Relaxed point defects in ZnTeO4 (P2/c)

Each is one defect in a periodic cell, named by the atoms that it adds and removes. Nearby atoms may have rearranged, and its site needn't be the most stable one. Unless it was free, the lattice is the bulk crystal's, which may come from another functional.

Hg in place of one Zn atom (HgO64Te16Zn15, charge +2), loosely relaxed in r2SCAN:
96
Lattice="9.7831 0 -5.0004 0 11.3211 0 -0.7594 5.6605 10.056" pbc="T T T"
O 9.096 10.306 -3.286
O 8.456 4.981 -2.945
O 8.329 7.83 -2.862
O 8.17 2.387 -2.703
O 6.096 3.456 -2.162
O 6.345 9.135 -2.249
O 6.011 0.683 -2.038
O 5.991 6.418 -2.039
Te 7.075 1.938 -1.195
Zn 4.799 4.831 -1.244
Zn 9.474 4.757 -1.21
Te 7.191 7.572 -1.241
Zn 4.793 10.455 -1.244
O 8.308 12.031 -0.523
O 3.607 6.417 -0.446
O 8.335 6.381 -0.432
O 3.571 12.004 -0.443
O 8.057 3.42 -0.269
O 3.5 3.456 -0.323
O 8.136 9.111 -0.329
O 3.255 9.135 -0.236
O 1.416 2.401 0.204
O 5.951 2.254 0.348
O 6.014 7.955 0.286
O 1.27 7.826 0.376
O 1.142 4.987 0.458
O 5.81 5.003 0.477
O 5.776 10.628 0.457
O 0.503 10.294 0.788
Te 2.344 3.813 1.242
Hg -0.086 1.313 1.26
Te 6.928 3.778 1.282
Zn -0.094 6.434 1.258
Zn 4.652 6.551 1.251
Te 6.963 9.448 1.253
Zn 4.55 12.197 1.254
Te 2.214 9.227 1.408
O 8.094 4.982 2.043
O 3.251 10.606 2.048
O 8.123 10.646 2.046
O 3.474 4.994 2.081
O 3.223 2.255 2.193
O 7.894 7.944 2.211
O 7.897 13.538 2.152
O 3.214 7.832 2.294
O 1.14 3.412 2.797
O 5.789 9.11 2.817
O 5.799 14.692 2.829
O 5.57 11.946 2.925
O 0.936 6.279 3.023
O 5.575 6.391 2.997
O 1.101 8.956 2.962
O 0.982 11.991 3.087
Te 6.771 13.117 3.686
Zn 9.049 16.125 3.732
Zn 4.482 4.785 3.803
Te 6.725 7.614 3.769
Zn 4.353 10.444 3.769
Zn -0.213 10.462 3.836
Te 2.112 13.275 3.801
Te 2.062 7.456 3.885
O 7.856 6.335 4.487
O 7.897 11.94 4.55
O 3.261 6.284 4.646
O 3.261 12.054 4.574
O 7.735 14.617 4.604
O 3.036 9.032 4.74
O 7.696 9.073 4.772
O 3.047 14.771 4.753
O 5.619 13.494 5.276
O 0.936 7.882 5.415
O 5.607 7.919 5.37
O 0.941 13.603 5.358
O 5.588 4.947 5.522
O 0.712 4.983 5.521
O 0.748 10.645 5.522
O 5.365 10.653 5.488
Zn -0.468 12.219 6.241
Te 6.623 14.888 6.159
Zn 4.288 6.537 6.313
Zn -0.478 6.562 6.328
Te 1.91 9.44 6.288
Te 6.493 9.47 6.326
Zn 4.19 12.213 6.319
Te 1.873 15.108 6.318
O 3.032 10.664 7.09
O 3.061 16.289 7.109
O 2.886 7.915 7.218
O 2.822 13.616 7.283
O 0.781 9.085 7.837
O 0.703 14.771 7.901
O 0.502 12.04 8.003
O 0.527 6.372 8.09
Te 1.76 7.601 8.76
Zn -0.64 10.42 8.78
Te 1.647 13.231 8.812

Hg in place of one Zn atom (HgO160Te40Zn39), loosely relaxed in r2SCAN:
240
Lattice="-14.4848 0 4.9866 -9.0237 11.3211 -5.0555 -9.0237 -11.3211 -5.0555" pbc="T T T"
Hg -18.142 0.977 -8.854
O -14.611 -0.734 -8.066
O -19.403 -0.803 -7.984
O -14.818 -3.447 -7.888
O -14.822 2.23 -7.921
O -19.618 2.337 -7.814
O -16.924 -2.27 -7.299
O -16.918 3.379 -7.315
O -21.869 0.701 -7.127
O -17.037 0.608 -6.982
Zn -23.046 -0.892 -6.35
Zn -13.654 -6.53 -6.33
Te -20.702 -3.788 -6.338
Te -15.987 -3.764 -6.331
Te -11.279 -3.769 -6.317
Zn -18.35 -0.916 -6.305
Zn -13.629 -0.882 -6.322
Te -20.755 1.921 -6.299
Te -15.928 1.917 -6.316
Zn -18.342 4.77 -6.349
Zn -13.607 4.789 -6.319
O -28.898 0.702 -5.595
O -24.229 0.693 -5.563
O -19.544 0.727 -5.556
O -19.53 -4.979 -5.545
O -14.83 -4.963 -5.532
O -10.122 -4.975 -5.521
O -14.757 0.724 -5.52
O -10.119 0.69 -5.526
O -10.12 6.349 -5.531
O -14.822 6.35 -5.538
O -15.031 -7.913 -5.389
O -24.431 -2.26 -5.413
O -19.744 -2.269 -5.397
O -10.323 -2.261 -5.372
O -15.036 -2.246 -5.386
O -24.432 3.412 -5.415
O -19.771 3.425 -5.373
O -15.015 3.432 -5.383
O -10.323 3.405 -5.374
O -10.334 9.05 -5.355
O -10.344 -7.941 -5.336
O -21.835 -3.433 -4.769
O -17.129 -3.42 -4.766
O -12.422 -3.426 -4.752
O -26.52 2.237 -4.792
O -17.104 2.249 -4.763
O -12.416 2.237 -4.753
O -12.441 7.877 -4.766
O -12.439 -9.088 -4.732
O -31.361 -0.801 -4.738
O -21.869 2.252 -4.737
O -17.331 -6.37 -4.619
O -12.654 -6.352 -4.609
O -26.722 -0.716 -4.646
O -22.035 -0.713 -4.629
O -17.345 -0.715 -4.592
O -12.622 -0.714 -4.6
O -17.337 4.947 -4.624
O -22.042 4.968 -4.616
O -12.622 4.952 -4.595
Te -30.233 -1.962 -3.872
Zn -27.907 0.855 -3.86
Zn -13.831 -10.461 -3.806
Te -16.174 -7.572 -3.821
Te -11.521 -7.55 -3.78
Zn -23.226 -4.796 -3.838
Zn -18.517 -4.792 -3.83
Zn -13.835 -4.778 -3.809
Zn -9.121 -4.79 -3.796
Te -25.571 -1.923 -3.844
Te -20.879 -1.917 -3.831
Te -16.17 -1.912 -3.813
Te -11.465 -1.918 -3.806
Te -6.771 -1.917 -3.792
Zn -23.24 0.855 -3.83
Zn -18.534 0.875 -3.833
Zn -13.801 0.862 -3.793
Zn -9.121 0.861 -3.799
Te -25.572 3.75 -3.847
Te -11.465 3.742 -3.807
Te -6.772 3.743 -3.793
Te -20.892 3.771 -3.803
Te -16.176 3.754 -3.814
Zn -18.519 6.517 -3.83
Zn -13.824 6.52 -3.808
Zn -9.12 6.515 -3.803
Te -16.172 9.399 -3.822
Te -11.508 9.36 -3.796
O -19.702 -6.355 -3.051
O -24.414 4.952 -3.052
O -24.407 -6.373 -3.043
O -15.026 -6.359 -3.028
O -10.333 -6.351 -3.013
O -5.583 -6.355 -2.987
O -24.414 -0.718 -3.049
O -19.719 -0.709 -3.041
O -15.012 -0.71 -3.016
O -10.308 -0.713 -3.011
O -5.613 -0.714 -2.997
O -10.306 4.943 -3.013
O -19.716 4.962 -3.024
O -15.019 4.957 -3.024
O -5.614 4.951 -3.003
O -15.02 10.606 -3.022
O -19.877 -9.07 -2.931
O -15.224 -9.083 -2.876
O -24.619 -3.431 -2.898
O -19.921 -3.422 -2.884
O -15.219 -3.421 -2.872
O -10.515 -3.424 -2.858
O -24.619 2.239 -2.899
O -19.932 2.247 -2.881
O -15.216 2.243 -2.868
O -10.512 2.23 -2.863
O -10.553 7.843 -2.861
O -19.908 7.886 -2.9
O -15.221 7.89 -2.876
O -5.815 -3.426 -2.846
O -5.821 2.238 -2.845
O -21.974 -7.895 -2.293
O -17.312 -7.911 -2.252
O -26.713 -2.258 -2.278
O -22.019 -2.255 -2.264
O -26.714 3.408 -2.279
O -17.317 3.412 -2.251
O -17.312 9.062 -2.253
O -12.683 -7.883 -2.216
O -17.314 -2.254 -2.247
O -12.609 -2.251 -2.238
O -7.913 -2.26 -2.225
O -22.026 3.413 -2.244
O -12.612 3.398 -2.245
O -7.914 3.406 -2.225
O -12.654 9.023 -2.23
O -17.512 -10.628 -2.103
O -26.922 -4.97 -2.127
O -22.22 -4.97 -2.112
O -17.519 -4.963 -2.101
O -12.825 -4.959 -2.088
O -8.116 -4.976 -2.073
O -26.913 0.688 -2.133
O -22.225 0.692 -2.112
O -17.522 0.701 -2.105
O -12.812 0.686 -2.079
O -8.118 0.691 -2.074
O -22.213 6.342 -2.122
O -17.515 6.349 -2.105
O -12.83 6.326 -2.081
O -26.918 6.36 -2.137
O -8.118 6.351 -2.073
Te -20.99 -9.4 -1.367
Te -16.359 -9.421 -1.306
Zn -23.406 -6.552 -1.314
Zn -18.695 -6.535 -1.318
Zn -14.029 -6.525 -1.294
Te -21.063 -3.764 -1.319
Te -16.362 -3.761 -1.304
Te -11.66 -3.764 -1.293
Te -6.958 -3.769 -1.28
Zn -23.412 -0.887 -1.326
Zn -18.709 -0.883 -1.318
Zn -14.004 -0.882 -1.288
Zn -9.31 -0.886 -1.288
Zn -4.613 -0.88 -1.268
Te -25.761 1.896 -1.334
Te -21.068 1.895 -1.314
Te -16.36 1.902 -1.306
Te -11.651 1.896 -1.296
Te -6.961 1.896 -1.278
Te -2.31 1.919 -1.282
Zn -23.417 4.777 -1.329
Zn -18.701 4.771 -1.311
Zn -14.018 4.769 -1.303
Zn -9.305 4.78 -1.289
Te -21.04 7.532 -1.329
Te -25.759 7.558 -1.339
Te -16.36 7.552 -1.306
Zn -18.696 10.431 -1.316
O -1.199 0.61 -0.616
O -19.899 -4.964 -0.526
O -15.203 -4.961 -0.507
O -10.504 -4.971 -0.499
O -19.907 0.686 -0.531
O -15.198 0.701 -0.507
O -10.496 0.693 -0.498
O -5.81 0.69 -0.475
O -19.889 6.325 -0.53
O -15.204 6.349 -0.508
O -20.038 -7.885 -0.393
O -20.111 -2.253 -0.373
O -15.408 -2.252 -0.363
O -20.108 3.398 -0.367
O -15.403 3.412 -0.36
O -10.696 3.415 -0.367
O -20.063 9.022 -0.382
O -10.702 -2.254 -0.347
O -6.007 -2.258 -0.333
O -22.127 -8.984 0.148
O -22.206 -3.425 0.248
O -22.167 7.844 0.247
O -17.504 -3.418 0.262
O -12.801 -3.419 0.273
O -8.101 -3.43 0.287
O -22.208 2.229 0.252
O -17.504 2.245 0.256
O -12.79 2.249 0.268
O -8.102 2.238 0.287
O -17.499 7.889 0.264
O -22.39 -6.352 0.405
O -17.697 -6.36 0.414
O -22.414 -0.713 0.399
O -17.707 -0.705 0.409
O -12.997 -0.706 0.433
O -8.306 -0.718 0.437
O -22.416 4.943 0.398
O -17.7 4.958 0.41
O -13.005 4.964 0.412
O -3.621 -0.73 0.469
Te -21.202 -7.551 1.171
Zn -18.892 -4.781 1.192
Zn -14.2 -4.784 1.219
Te -16.549 -1.909 1.204
Te -11.84 -1.917 1.222
Zn -18.92 0.87 1.183
Zn -14.186 0.881 1.219
Zn -9.48 0.851 1.222
Te -16.544 3.755 1.203
Te -11.831 3.771 1.192
Zn -18.891 6.516 1.197
O -15.373 -0.713 1.981
O -10.683 -0.713 2.019
O -15.592 -3.418 2.154
O -15.617 2.249 2.152
O -12.974 -2.269 2.787
O -17.684 -2.243 2.776
O -17.705 3.435 2.772
O -17.966 0.726 2.911
O -13.177 0.729 2.943
Zn -14.369 -0.913 3.697

Hg in place of one Zn atom (HgO160Te40Zn39, charge +1, atomic moments summing to 0.9 μB), loosely relaxed in r2SCAN:
240
Lattice="-14.4848 0 4.9866 -9.0237 11.3211 -5.0555 -9.0237 -11.3211 -5.0555" pbc="T T T"
Hg -18.142 0.932 -8.856
O -14.633 -0.722 -8.064
O -19.379 -0.793 -7.986
O -14.822 -3.444 -7.889
O -14.831 2.234 -7.922
O -19.599 2.312 -7.837
O -16.929 -2.264 -7.299
O -16.93 3.377 -7.313
O -21.859 0.696 -7.131
O -17.074 0.627 -7.036
Zn -13.663 -6.522 -6.328
Te -20.699 -3.787 -6.338
Te -15.991 -3.762 -6.329
Te -11.281 -3.77 -6.315
Zn -18.372 -0.963 -6.276
Zn -23.052 -0.891 -6.347
Zn -13.625 -0.888 -6.332
Te -20.74 1.906 -6.299
Te -15.93 1.942 -6.321
Te -11.282 1.895 -6.319
Zn -18.346 4.777 -6.342
Zn -13.598 4.796 -6.323
O -28.911 0.696 -5.59
O -24.23 0.692 -5.562
O -19.529 0.712 -5.559
O -19.53 -4.98 -5.547
O -14.833 -4.961 -5.528
O -10.123 -4.976 -5.518
O -14.801 0.708 -5.535
O -10.124 0.69 -5.525
O -14.82 6.349 -5.54
O -10.119 6.352 -5.531
O -15.027 -7.913 -5.387
O -24.433 -2.261 -5.411
O -19.744 -2.273 -5.394
O -10.328 -2.259 -5.371
O -15.036 -2.246 -5.389
O -24.434 3.411 -5.413
O -19.763 3.413 -5.379
O -15.012 3.435 -5.386
O -10.329 3.404 -5.372
O -10.33 9.057 -5.356
O -10.333 -7.942 -5.338
O -21.834 -3.431 -4.773
O -17.133 -3.413 -4.767
O -12.426 -3.423 -4.751
O -26.525 2.237 -4.793
O -17.107 2.247 -4.778
O -12.426 2.236 -4.753
O -12.438 7.879 -4.766
O -12.431 -9.085 -4.732
O -31.386 -0.794 -4.739
O -21.862 2.242 -4.744
O -17.328 -6.37 -4.619
O -12.649 -6.353 -4.609
O -26.729 -0.718 -4.643
O -22.034 -0.712 -4.629
O -17.332 -0.701 -4.61
O -12.632 -0.712 -4.602
O -17.335 4.945 -4.621
O -22.04 4.959 -4.621
O -12.623 4.955 -4.594
Te -30.238 -1.963 -3.867
Zn -27.902 0.855 -3.864
Zn -13.839 -10.462 -3.802
Te -16.171 -7.573 -3.821
Te -11.513 -7.546 -3.782
Zn -23.226 -4.791 -3.838
Zn -18.519 -4.798 -3.827
Zn -13.833 -4.777 -3.806
Zn -9.12 -4.779 -3.794
Te -25.574 -1.924 -3.843
Te -20.882 -1.917 -3.825
Te -16.169 -1.908 -3.816
Te -11.471 -1.914 -3.806
Te -6.766 -1.913 -3.79
Zn -23.243 0.854 -3.827
Zn -18.534 0.873 -3.829
Zn -13.807 0.861 -3.804
Zn -9.121 0.862 -3.798
Te -25.575 3.75 -3.845
Te -11.469 3.743 -3.804
Te -20.888 3.763 -3.809
Te -16.175 3.753 -3.81
Zn -18.517 6.521 -3.829
Zn -13.829 6.521 -3.81
Zn -9.12 6.507 -3.803
Te -16.17 9.398 -3.821
Te -11.505 9.36 -3.801
O -24.417 4.953 -3.051
O -24.409 -6.373 -3.047
O -19.704 -6.364 -3.044
O -15.02 -6.362 -3.027
O -10.325 -6.356 -3.011
O -5.59 -6.355 -2.987
O -24.418 -0.718 -3.047
O -19.714 -0.712 -3.043
O -15.012 -0.703 -3.02
O -10.312 -0.711 -3.011
O -5.604 -0.711 -2.994
O -10.308 4.944 -3.01
O -19.715 4.959 -3.029
O -15.016 4.955 -3.021
O -5.614 4.954 -3.004
O -15.014 10.604 -3.023
O -19.884 -9.08 -2.923
O -15.22 -9.084 -2.873
O -24.623 -3.432 -2.896
O -19.924 -3.424 -2.885
O -15.219 -3.417 -2.873
O -10.517 -3.423 -2.858
O -24.625 2.236 -2.898
O -19.929 2.242 -2.884
O -15.219 2.239 -2.875
O -10.516 2.23 -2.863
O -19.909 7.887 -2.895
O -15.219 7.89 -2.873
O -10.543 7.859 -2.86
O -5.811 -3.423 -2.845
O -5.812 2.237 -2.844
O -21.983 -7.907 -2.287
O -17.311 -7.912 -2.253
O -26.719 -2.26 -2.278
O -22.021 -2.254 -2.261
O -17.314 -2.246 -2.253
O -26.718 3.407 -2.279
O -22.024 3.41 -2.25
O -17.318 3.407 -2.252
O -17.312 9.061 -2.253
O -12.659 -7.894 -2.219
O -12.611 -2.253 -2.237
O -7.908 -2.259 -2.224
O -12.613 3.399 -2.241
O -7.907 3.405 -2.226
O -12.642 9.036 -2.233
O -17.514 -10.63 -2.101
O -26.924 -4.971 -2.124
O -22.221 -4.97 -2.114
O -17.519 -4.96 -2.1
O -12.822 -4.965 -2.088
O -8.114 -4.977 -2.074
O -26.926 0.691 -2.129
O -22.224 0.69 -2.111
O -17.521 0.696 -2.106
O -12.817 0.688 -2.082
O -8.114 0.691 -2.073
O -22.214 6.341 -2.121
O -17.514 6.346 -2.105
O -12.828 6.332 -2.085
O -26.916 6.362 -2.141
O -8.121 6.353 -2.073
Te -21.006 -9.415 -1.367
Te -16.36 -9.422 -1.305
Zn -23.404 -6.542 -1.325
Zn -18.693 -6.537 -1.317
Zn -14.032 -6.528 -1.293
Te -21.063 -3.766 -1.317
Te -16.362 -3.755 -1.305
Te -11.659 -3.765 -1.293
Te -6.956 -3.77 -1.281
Zn -23.415 -0.887 -1.321
Zn -18.713 -0.882 -1.314
Zn -14 -0.881 -1.291
Zn -9.306 -0.885 -1.289
Zn -4.615 -0.886 -1.26
Te -21.067 1.893 -1.315
Te -16.36 1.896 -1.306
Te -11.654 1.894 -1.295
Te -6.955 1.895 -1.279
Te -2.308 1.944 -1.277
Zn -23.417 4.772 -1.33
Zn -18.705 4.771 -1.313
Zn -14.013 4.771 -1.299
Zn -9.304 4.773 -1.289
Te -21.043 7.532 -1.328
Te -16.36 7.55 -1.305
Te -25.756 7.559 -1.341
Zn -18.693 10.43 -1.316
O -1.163 0.629 -0.564
O -19.902 -4.97 -0.525
O -15.204 -4.957 -0.507
O -10.503 -4.971 -0.497
O -19.903 0.687 -0.53
O -15.198 0.697 -0.506
O -10.498 0.69 -0.498
O -5.797 0.692 -0.48
O -19.891 6.33 -0.526
O -15.204 6.347 -0.506
O -20.065 -7.895 -0.391
O -20.109 -2.254 -0.372
O -15.408 -2.244 -0.359
O -20.108 3.399 -0.371
O -15.402 3.408 -0.36
O -10.697 3.411 -0.361
O -20.076 9.033 -0.379
O -10.699 -2.254 -0.349
O -6.002 -2.259 -0.331
O -22.148 -9.01 0.171
O -22.204 -3.424 0.25
O -22.177 7.858 0.247
O -17.504 -3.414 0.263
O -12.798 -3.421 0.274
O -8.097 -3.432 0.287
O -22.205 2.229 0.252
O -17.501 2.24 0.262
O -12.793 2.245 0.271
O -8.097 2.236 0.287
O -17.501 7.889 0.263
O -22.4 -6.357 0.402
O -17.704 -6.363 0.415
O -22.41 -0.711 0.402
O -17.707 -0.697 0.413
O -13.002 -0.709 0.436
O -8.302 -0.718 0.437
O -22.414 4.943 0.395
O -17.703 4.955 0.408
O -13.005 4.962 0.418
O -3.601 -0.718 0.468
Te -21.211 -7.546 1.173
Zn -18.893 -4.777 1.19
Zn -14.198 -4.788 1.216
Te -16.551 -1.904 1.206
Te -11.836 -1.917 1.217
Zn -9.477 0.85 1.221
Zn -18.917 0.868 1.191
Zn -14.186 0.881 1.215
Te -21.253 3.743 1.192
Te -16.544 3.754 1.198
Te -11.834 3.764 1.198
Zn -18.886 6.515 1.199
O -15.387 -0.698 1.997
O -10.685 -0.713 2.021
O -15.588 -3.411 2.155
O -15.613 2.248 2.167
O -12.975 -2.274 2.783
O -17.684 -2.242 2.778
O -17.709 3.438 2.774
O -17.923 0.712 2.924
O -13.193 0.713 2.946
Zn -14.348 -0.962 3.663
